Relaxed structures: P-3m1 CaI2(0001) on Fm-3m Li2O(111)

4 cells of CaI2(0001) on 7 of Li2O(111), with [1-210] along [2-31]; the film is strained by −4.5% and −4.5% in the plane and +3.7% along its normal. The learned potential PET-MAD placed the film on the substrate, for up to three pairs of terminations. DFT then relaxed up to 6 Å on each side of the interface, with the rest of the substrate held and the rest of the film rigid, and the same atoms of each slab alone.

The interface (12 Ca, 24 I, 98 Li and 49 O atoms), relaxed in r2SCAN+rVV10:
183
Lattice="-1.6139 8.3859 0 -6.4555 -5.5906 0 0 0 51.2" pbc="T T F"
Li -6.454 -3.729 6.582
Li -4.84 -0.934 6.582
Li -1.612 -0.934 6.582
Li -6.454 1.861 6.582
Li -3.226 1.861 6.582
Li -4.84 4.656 6.582
Li -1.612 4.656 6.582
O -4.839 -2.797 7.21
O -6.453 -0.001 7.21
O -3.225 -0.001 7.21
O -8.067 2.794 7.21
O -4.839 2.794 7.21
O -1.611 2.794 7.21
O -3.225 5.589 7.21
Li -6.451 -1.863 7.868
Li -3.223 -1.863 7.868
Li -4.837 0.932 7.868
Li -1.61 0.932 7.868
Li -6.451 3.727 7.868
Li -3.223 3.727 7.868
Li -1.61 6.522 7.868
Li -4.841 -2.798 9.18
Li -6.455 -0.002 9.18
Li -3.227 -0.002 9.18
Li -4.841 2.793 9.18
Li -1.613 2.793 9.18
Li -3.227 5.588 9.18
Li -1.613 8.383 9.18
O -6.451 -1.864 9.837
O -3.223 -1.864 9.837
O -4.837 0.931 9.837
O -1.609 0.931 9.837
O -6.451 3.726 9.837
O -3.223 3.726 9.837
O -1.609 6.522 9.837
Li -6.454 -3.729 10.484
Li -4.84 -0.934 10.484
Li -1.613 -0.934 10.484
Li -6.454 1.862 10.484
Li -3.227 1.862 10.484
Li -4.84 4.657 10.484
Li -1.613 4.657 10.484
Li -6.455 -1.863 11.789
Li -3.228 -1.863 11.789
Li -4.842 0.932 11.789
Li -1.614 0.932 11.789
Li -6.455 3.727 11.789
Li -3.228 3.727 11.789
Li -1.614 6.522 11.789
O -6.455 -3.727 12.448
O -4.842 -0.932 12.448
O -1.614 -0.932 12.448
O -6.455 1.863 12.448
O -3.228 1.863 12.448
O -4.842 4.659 12.448
O -1.614 4.659 12.448
Li -4.842 -2.795 13.107
Li -6.455 0 13.107
Li -3.228 0 13.107
Li 0 0 13.107
Li -4.842 2.795 13.107
Li -1.614 2.795 13.107
Li -3.228 5.591 13.107
Li -6.455 -3.727 14.425
Li -4.842 -0.932 14.425
Li -1.614 -0.932 14.425
Li -6.455 1.863 14.425
Li -3.228 1.863 14.425
Li -4.842 4.659 14.425
Li -1.614 4.659 14.425
O -4.842 -2.795 15.083
O -6.455 0 15.083
O -3.228 0 15.083
O 0 0 15.083
O -4.842 2.795 15.083
O -1.614 2.795 15.083
O -3.228 5.591 15.083
Li -6.455 -1.863 15.742
Li -3.228 -1.863 15.742
Li -4.842 0.932 15.742
Li -1.614 0.932 15.742
Li -6.455 3.727 15.742
Li -3.228 3.727 15.742
Li -1.614 6.522 15.742
Li -4.842 -2.795 17.06
Li -6.455 0 17.06
Li -3.228 0 17.06
Li 0 0 17.06
Li -4.842 2.795 17.06
Li -1.614 2.795 17.06
Li -3.228 5.591 17.06
O -6.455 -1.863 17.719
O -3.228 -1.863 17.719
O -4.842 0.932 17.719
O -1.614 0.932 17.719
O -6.455 3.727 17.719
O -3.228 3.727 17.719
O -1.614 6.522 17.719
Li -6.455 -3.727 18.378
Li -4.842 -0.932 18.378
Li -1.614 -0.932 18.378
Li -6.455 1.863 18.378
Li -3.228 1.863 18.378
Li -4.842 4.659 18.378
Li -1.614 4.659 18.378
Li -6.455 -1.864 19.691
Li -3.228 -1.864 19.69
Li -4.842 0.932 19.691
Li -1.614 0.932 19.69
Li -6.455 3.727 19.691
Li -3.228 3.727 19.691
Li -1.614 6.523 19.69
O -6.456 -3.727 20.347
O -4.842 -0.932 20.347
O -1.614 -0.932 20.345
O -6.455 1.864 20.348
O -3.229 1.864 20.348
O -4.842 4.658 20.348
O -1.614 4.658 20.347
Li -4.841 -2.796 21.006
Li -6.457 0 21.005
Li -3.228 -0.001 21.002
Li 0 0 21.003
Li -4.843 2.795 21.007
Li -1.615 2.795 21.005
Li -3.228 5.591 21.003
Li -6.456 -3.73 22.324
Li -4.84 -0.929 22.323
Li -1.614 -0.931 22.321
Li -6.457 1.865 22.327
Li -3.23 1.861 22.326
Li -4.84 4.659 22.327
Li -1.618 4.659 22.324
O -4.84 -2.796 22.985
O -6.457 0.002 22.985
O -3.229 -0.003 22.98
O -0.003 0.002 22.98
O -4.843 2.795 22.995
O -1.617 2.794 22.985
O -3.226 5.591 22.981
Li -6.456 -1.864 23.597
Li -3.23 -1.862 23.609
Li -4.848 0.931 23.617
Li -1.613 0.932 23.61
Li -6.455 3.731 23.617
Li -3.226 3.723 23.617
Li -1.616 6.52 23.61
I -3.247 0.931 26.55
I -7.272 2.307 26.549
I -4.065 5.104 26.548
I -6.476 -1.878 26.588
Ca -4.861 -3.751 28.431
Ca -1.634 -0.946 28.406
Ca -5.66 0.457 28.433
Ca -2.449 3.252 28.433
I -4.047 -1.414 30.281
I -0.832 1.379 30.28
I -4.862 2.782 30.299
I -1.635 5.585 30.281
I -6.483 -1.889 33.75
I -3.255 0.906 33.75
I -7.29 2.304 33.75
I -4.062 5.099 33.75
Ca -4.87 -3.752 35.618
Ca -1.642 -0.957 35.618
Ca -5.677 0.441 35.618
Ca -2.449 3.236 35.618
I -4.063 -1.423 37.486
I -0.835 1.372 37.486
I -4.87 2.769 37.486
I -1.643 5.565 37.486
I -6.483 -1.893 40.974
I -3.255 0.903 40.974
I -7.29 2.3 40.974
I -4.062 5.096 40.974
Ca -4.868 -3.757 42.838
Ca -1.64 -0.962 42.838
Ca -5.675 0.436 42.838
Ca -2.447 3.231 42.838
I -4.062 -1.427 44.696
I -0.834 1.368 44.696
I -4.869 2.766 44.696
I -1.641 5.561 44.696

The strained slab of P-3m1 CaI2(0001) alone (12 Ca and 24 I atoms), relaxed in r2SCAN+rVV10:
36
Lattice="-1.6139 8.3859 0 -6.4555 -5.5906 0 0 0 32" pbc="T T F"
I -6.495 -1.905 6.927
I -3.271 0.89 6.927
I -7.302 2.286 6.926
I -4.077 5.082 6.925
Ca -4.881 -3.77 8.783
Ca -1.654 -0.974 8.784
Ca -5.689 0.424 8.788
Ca -2.461 3.22 8.785
I -4.074 -1.439 10.648
I -0.845 1.357 10.647
I -4.881 2.755 10.649
I -1.653 5.55 10.649
I -6.495 -1.904 14.129
I -3.267 0.891 14.129
I -7.302 2.289 14.129
I -4.074 5.084 14.129
Ca -4.882 -3.768 15.998
Ca -1.654 -0.972 15.998
Ca -5.689 0.425 15.998
Ca -2.461 3.221 15.998
I -4.076 -1.439 17.866
I -0.848 1.357 17.866
I -4.882 2.754 17.866
I -1.655 5.55 17.866
I -6.495 -1.908 21.354
I -3.267 0.888 21.354
I -7.302 2.285 21.354
I -4.074 5.08 21.354
Ca -4.88 -3.772 23.218
Ca -1.653 -0.977 23.218
Ca -5.687 0.421 23.218
Ca -2.46 3.216 23.218
I -4.074 -1.442 25.075
I -0.846 1.353 25.075
I -4.881 2.75 25.075
I -1.653 5.546 25.075
